Relaxed structures: I4/m Ba2CaWO6(001) on F-43m InP(100)

1 cell of Ba2CaWO6(001) on 2 of InP(100), with [010] along [001]; the film is strained by −0.7% and −0.7% in the plane and +0.5% along its normal. The learned potential PET-MAD placed the film on the substrate, for up to three pairs of terminations. DFT then relaxed up to 6 Å on each side of the interface, with the rest of the substrate held and the rest of the film rigid, and the same atoms of each slab alone.

The interface (10 Ba, 5 Ca, 16 In, 30 O, 16 P and 5 W atoms), relaxed in r2SCAN+rVV10:
82
Lattice="4.162 4.162 0 -4.162 4.162 0 0 0 56" pbc="T T F"
In -0.001 0.005 6.518
P 0.001 2.387 6.725
P 0.001 5.946 6.723
In -2.08 6.242 8.278
In 2.078 6.242 8.279
P -2.088 4.161 9.766
P 2.088 4.16 9.766
In 0 0 11.229
In 0 4.162 11.229
P 0 2.081 12.701
P 0 6.243 12.701
In -2.081 2.081 14.172
In 2.081 2.081 14.172
P -2.081 4.162 15.644
P 2.081 4.162 15.644
In 0 0 17.116
In 0 4.162 17.116
P 0 2.081 18.587
P 0 6.243 18.587
In -2.081 2.081 20.058
In 2.081 2.081 20.058
P -2.081 4.162 21.53
P 2.081 4.162 21.53
In 0 0 23.002
In 0 4.162 23.002
P -0.001 2.091 24.47
P 0 6.233 24.47
In -2.081 2.081 25.947
In 2.081 2.081 25.946
P -2.373 4.163 27.495
P 2.371 4.162 27.495
In -0.001 4.163 28.091
O -0.001 4.168 30.19
Ba -2.077 6.245 30.471
Ba 2.078 6.244 30.482
O -0.003 8.304 30.624
O 0.284 1.907 32.495
O -2.256 3.871 32.528
Ca -0.002 4.159 32.501
O 2.251 4.447 32.527
O -0.29 6.409 32.515
W -0.002 8.321 32.499
O -0.001 0.002 34.445
Ba -2.085 6.238 34.654
Ba 2.075 6.239 34.66
O -0.004 4.156 34.8
O -0.066 2.245 36.729
O 1.909 4.097 36.727
O -1.918 4.217 36.728
W -0.004 4.157 36.728
O 0.054 6.07 36.73
Ca -0.004 8.319 36.728
O -0.004 4.158 38.656
Ba 2.076 2.076 38.835
Ba 2.076 6.237 38.835
O 4.159 4.158 39.013
O 0.054 1.908 40.942
O -2.253 4.097 40.94
Ca -0.004 4.157 40.941
O 2.244 4.217 40.941
O -0.066 6.407 40.942
W -0.004 8.319 40.941
O 4.158 4.158 42.869
Ba 2.076 2.075 43.048
Ba 2.076 6.238 43.047
O -0.004 4.158 43.226
O -0.239 2.25 45.146
Ca -0.004 8.315 45.072
O 1.901 3.917 45.158
W -0.004 4.152 45.18
O -1.906 4.387 45.159
O 0.23 6.057 45.168
O -0.004 4.139 47.118
O 0 0.019 47.288
Ba -2.078 6.238 47.322
Ba 2.082 6.234 47.32
W 0.002 8.32 49.097
O 0.034 1.854 49.337
O -2.296 4.117 49.315
O 2.298 4.184 49.311
O -0.033 6.448 49.284
Ca 0.001 4.153 49.501

The strained slab of I4/m Ba2CaWO6(001) alone (10 Ba, 5 Ca, 30 O and 5 W atoms), relaxed in r2SCAN+rVV10:
50
Lattice="4.162 4.162 0 -4.162 4.162 0 0 0 33.6" pbc="T T F"
O -0.395 4.203 7.162
Ba -1.964 6.169 7.447
Ba -1.977 2.238 7.454
O -4.088 4.102 7.522
W 0.001 0.015 9.441
O 0.307 1.912 9.399
Ca 0.024 4.179 9.401
O 2.271 4.488 9.386
O -2.264 3.875 9.549
O -0.307 6.437 9.501
O 4.099 4.22 11.375
Ba 2.073 2.076 11.598
Ba 2.072 6.237 11.605
O 0.007 4.156 11.743
O -0.069 2.248 13.667
O 1.905 4.1 13.665
O -1.921 4.22 13.666
W -0.008 4.16 13.666
Ca 4.155 4.16 13.666
O 0.051 6.073 13.668
O -0.007 4.161 15.594
Ba 2.073 2.079 15.773
Ba 2.073 6.24 15.773
O 4.155 4.161 15.951
O 0.051 1.911 17.88
O -2.256 4.1 17.878
Ca -0.008 4.16 17.878
O 2.241 4.22 17.879
W 4.154 4.16 17.878
O -0.069 6.41 17.88
O 4.155 4.161 19.806
Ba 2.072 2.078 19.985
Ba 2.073 6.241 19.985
O -0.007 4.161 20.163
Ca 4.155 4.156 22.01
O -0.242 2.253 22.083
O 1.897 3.92 22.095
W -0.007 4.155 22.117
O -1.91 4.39 22.096
O 0.227 6.06 22.106
O -0.007 4.142 24.055
O -0.004 0.022 24.225
Ba -2.082 6.241 24.26
Ba 2.078 6.237 24.258
W 4.16 4.161 26.035
O 2.295 4.186 26.248
O -0.036 6.45 26.222
O 0.03 1.857 26.274
O -2.3 4.12 26.252
Ca -0.003 4.156 26.438

The interface (10 Ba, 5 Ca, 16 In, 30 O, 16 P and 5 W atoms), relaxed in r2SCAN+rVV10:
82
Lattice="4.162 4.162 0 -4.162 4.162 0 0 0 56" pbc="T T F"
In -0.001 0.005 6.512
P 0.001 2.387 6.719
P 0.001 5.946 6.717
In -2.08 6.242 8.272
In 2.078 6.242 8.273
P -2.088 4.161 9.76
P 2.088 4.16 9.761
In 0 0 11.224
In 0 4.162 11.224
P 0 2.081 12.695
P 0 6.243 12.695
In -2.081 2.081 14.167
In 2.081 2.081 14.167
P -2.081 4.162 15.639
P 2.081 4.162 15.639
In 0 0 17.11
In 0 4.162 17.11
P 0 2.081 18.581
P 0 6.243 18.581
In -2.081 2.081 20.053
In 2.081 2.081 20.053
P -2.081 4.162 21.524
P 2.081 4.162 21.524
In 0 0 22.996
In 0 4.162 22.996
P -0.013 2.093 24.466
P -0.014 6.231 24.466
In -2.099 2.118 25.949
In -2.098 6.204 25.95
P 2.405 4.162 27.357
P -2.349 4.161 27.564
In 0.051 4.156 27.973
O 0.019 4.127 30.118
Ca 2.353 4.153 30.246
O -1.867 2.286 30.504
O -1.817 6.019 30.502
W -1.929 4.153 30.563
O -3.757 4.177 30.688
O -1.624 4.152 32.374
Ba 0.216 2.095 32.458
Ba 0.215 6.211 32.455
O 2.192 4.16 32.628
O 0.049 8.16 34.49
O -1.69 1.907 34.571
O 2.141 2.248 34.575
Ca -1.859 4.157 34.624
W 2.292 4.16 34.552
O 0.389 4.329 34.637
O 2.322 4.161 36.494
Ba 0.24 2.078 36.673
Ba 0.24 6.241 36.672
O -1.84 4.161 36.851
O -1.902 2.248 38.779
O 0.073 4.1 38.778
O -3.754 4.22 38.779
W -1.84 4.16 38.778
Ca 2.322 4.16 38.779
O -1.782 6.073 38.78
O -1.84 4.161 40.706
Ba 0.24 2.079 40.885
Ba 0.24 6.241 40.885
O 2.322 4.161 41.063
O -1.782 1.911 42.993
O -4.089 4.1 42.99
Ca -1.84 4.16 42.991
O 0.408 4.22 42.991
W 2.322 4.16 42.991
O -1.902 6.41 42.992
O 2.336 4.157 44.913
Ba 0.244 2.075 45.053
Ba 0.24 6.236 45.056
O -1.905 4.204 45.281
O 0.06 3.875 47.106
O -2.143 2.273 47.176
W -1.838 4.174 47.215
O -1.53 6.072 47.239
Ca 2.348 4.176 47.257
O -3.729 4.487 47.272
O -1.754 4.127 49.135
Ba 0.345 2.229 49.203
Ba 0.341 6.147 49.209
O 1.925 4.183 49.493

The strained slab of I4/m Ba2CaWO6(001) alone (10 Ba, 5 Ca, 30 O and 5 W atoms), relaxed in r2SCAN+rVV10:
50
Lattice="4.162 4.162 0 -4.162 4.162 0 0 0 33.6" pbc="T T F"
Ca 2.319 4.154 7.158
O -1.81 6.019 7.338
O -1.876 2.287 7.38
O 0.022 4.117 7.353
O -3.708 4.183 7.357
W -1.842 4.158 7.574
Ba 0.236 2.074 9.349
Ba 0.24 6.237 9.349
O -1.841 4.177 9.378
O 2.316 4.141 9.545
O -1.61 1.896 11.496
O 2.078 2.251 11.515
W 2.316 4.153 11.488
O 0.413 4.392 11.505
O 0.058 8.08 11.505
Ca -1.845 4.155 11.595
O 2.317 4.158 13.439
Ba 0.235 2.076 13.617
Ba 0.235 6.238 13.617
O -1.845 4.159 13.796
O -1.907 2.245 15.724
O 0.068 4.097 15.722
O -3.759 4.217 15.723
W -1.846 4.157 15.723
Ca 2.317 4.158 15.723
O -1.787 6.071 15.725
O -1.845 4.158 17.651
Ba 0.235 2.076 17.83
Ba 0.235 6.238 17.83
O 2.317 4.159 18.008
O -1.787 1.909 19.938
O -4.094 4.097 19.935
Ca -1.845 4.158 19.936
O 0.403 4.217 19.936
W 2.317 4.157 19.936
O -1.907 6.407 19.937
O 2.331 4.155 21.858
Ba 0.239 2.072 21.997
Ba 0.235 6.234 22.001
O -1.91 4.202 22.226
O -2.148 2.271 24.12
O 0.055 3.872 24.05
W -1.843 4.172 24.16
Ca 2.343 4.173 24.201
O -3.734 4.484 24.217
O -1.535 6.07 24.184
Ba 0.34 2.227 26.147
O -1.76 4.125 26.08
Ba 0.336 6.145 26.154
O 1.92 4.181 26.438

The interface (10 Ba, 5 Ca, 16 In, 30 O, 16 P and 5 W atoms), relaxed in r2SCAN+rVV10:
82
Lattice="4.162 4.162 0 -4.162 4.162 0 0 0 60.48" pbc="T T F"
P 0.004 6.188 7.916
In -1.606 6.25 9.738
In 1.603 6.253 9.748
P -2.086 4.17 11.149
P 2.081 4.167 11.146
In -0.003 0.025 12.645
In -0.002 4.137 12.641
P 0 2.081 14.109
P 0 6.243 14.109
In -2.081 2.081 15.581
In 2.081 2.081 15.581
P -2.081 4.162 17.052
P 2.081 4.162 17.052
In 0 0 18.524
In 0 4.162 18.524
P 0 2.081 19.995
P 0 6.243 19.995
In -2.081 2.081 21.467
In 2.081 2.081 21.467
P -2.081 4.162 22.938
P 2.081 4.162 22.938
In 0 0 24.41
In 0 4.162 24.41
P 0 2.081 25.881
P 0 6.243 25.881
In -2.054 2.083 27.369
In 2.057 2.084 27.358
P -2.08 4.173 28.838
P 2.088 4.157 28.839
In 0.007 4.513 30.306
In 0.007 7.96 30.315
P 0.462 2.087 31.722
O -0.166 2.094 33.282
Ba -1.929 4.159 33.507
Ba 2.24 4.2 33.495
O 0.361 6.215 33.682
O -1.765 6.43 35.402
W 0.161 6.234 35.547
Ca 0.143 2.077 35.591
O -3.824 3.993 35.555
O -0.07 4.32 35.568
O 2.062 6.03 35.735
O 0.03 6.253 37.493
Ba -1.925 4.138 37.696
Ba 2.242 4.127 37.701
O 0.188 2.065 37.855
O 0.098 0.148 39.782
O -1.754 2.12 39.782
W 0.159 2.06 39.781
O 0.218 3.974 39.783
O -2.089 6.162 39.781
Ca 0.16 6.223 39.781
O 0.16 2.061 41.709
Ba -1.922 4.141 41.888
Ba 2.24 4.141 41.888
O 0.16 6.223 42.066
Ca 0.16 2.061 43.994
O -3.944 3.974 43.996
O 0.098 4.31 43.995
W 0.159 6.222 43.994
O 2.073 6.162 43.993
O -1.754 6.282 43.994
O 0.16 6.223 45.922
Ba -1.922 4.141 46.101
Ba 2.24 4.141 46.101
O 0.16 2.061 46.279
Ca 0.16 6.219 48.125
O -0.075 0.153 48.199
W 0.16 2.055 48.233
O -1.742 2.291 48.212
O 0.394 3.96 48.221
O -2.098 5.982 48.211
O 0.16 2.043 50.171
O 0.163 6.247 50.341
Ba -1.914 4.141 50.375
Ba 2.245 4.138 50.374
W 0.165 6.223 52.15
O 0.131 4.351 52.337
O -1.7 6.249 52.364
O 2.029 6.182 52.368
O 0.197 8.082 52.39
Ca 0.164 2.057 52.554
